Trigonal Nb3Mn5Co3Zn from first principles

Nb3Mn5Co3Zn was modelled from Nb3Mn5Co3Al (P3m1; itself a constructed crystal) by replacing Al by Zn.

Our DFT code relaxed the cell in r2SCAN, with our DFT code's soft PAW datasets, plane waves to 500 eV, Gaussian smearing of 0.1 eV. A copy was also relaxed with PBEsol (our DFT code) and the machine-learned potential PET-OMat-S.

Computing times, on virtual CPUs of a shared AMD EPYC server
Method | k-points | One run
r2SCAN (our DFT code) | 8×8×4 | 1.9 min on 2 CPUs
PBEsol (our DFT code) | 8×8×4 | 74 s on 2 CPUs
PET-OMat-S | n/a | under 1 s on 1 CPU
One run is the wall time to compute the 12-atom cell from scratch, at fixed geometry with those k-points, plus any analysis of its bands, orbitals and charges, which differs between methods.

r2SCAN tends to overstate a metal's moments. The formation energy's elemental references include antiferromagnetic fcc Mn. The spins were started parallel, and another order may lie lower.

{"space_group": "P3m1 (No. 156)", "abc_angstrom": [4.874, 4.874, 7.766], "angles": [90, 90, 120], "sites": [["Zn", "1b", 0.3333, 0.6667, 0.8769], ["Mn", "1c", 0.6667, 0.3333, 0.4262], ["Mn", "1c", 0.6667, 0.3333, 0.9413], ["Mn", "3d", 0.3261, 0.163, 0.6862], ["Co", "3d", 0.0132, 0.5066, 0.1854], ["Nb", "1a", 0, 0, 0.0002], ["Nb", "1a", 0, 0, 0.3726], ["Nb", "1b", 0.3333, 0.6667, 0.5095]]}

Property | r2SCAN | PBEsol | PET-OMat-S
Formation energy (eV/atom) | n/a | −0.183 | −0.148
Spin moment per atom (μB) | n/a | 0.09 | n/a
Volume per atom (Å³) | n/a | 12.23 | 12.79
Bulk modulus (GPa) | n/a | 245 | 183

OFR2 in the program VASP has no result, as it failed a test of convergence. The hybrid HSE06 in our DFT code has no result, as its electronic state failed the program's own checks.

At 0 K, PBEsol finds no imaginary vibration at the zone centre.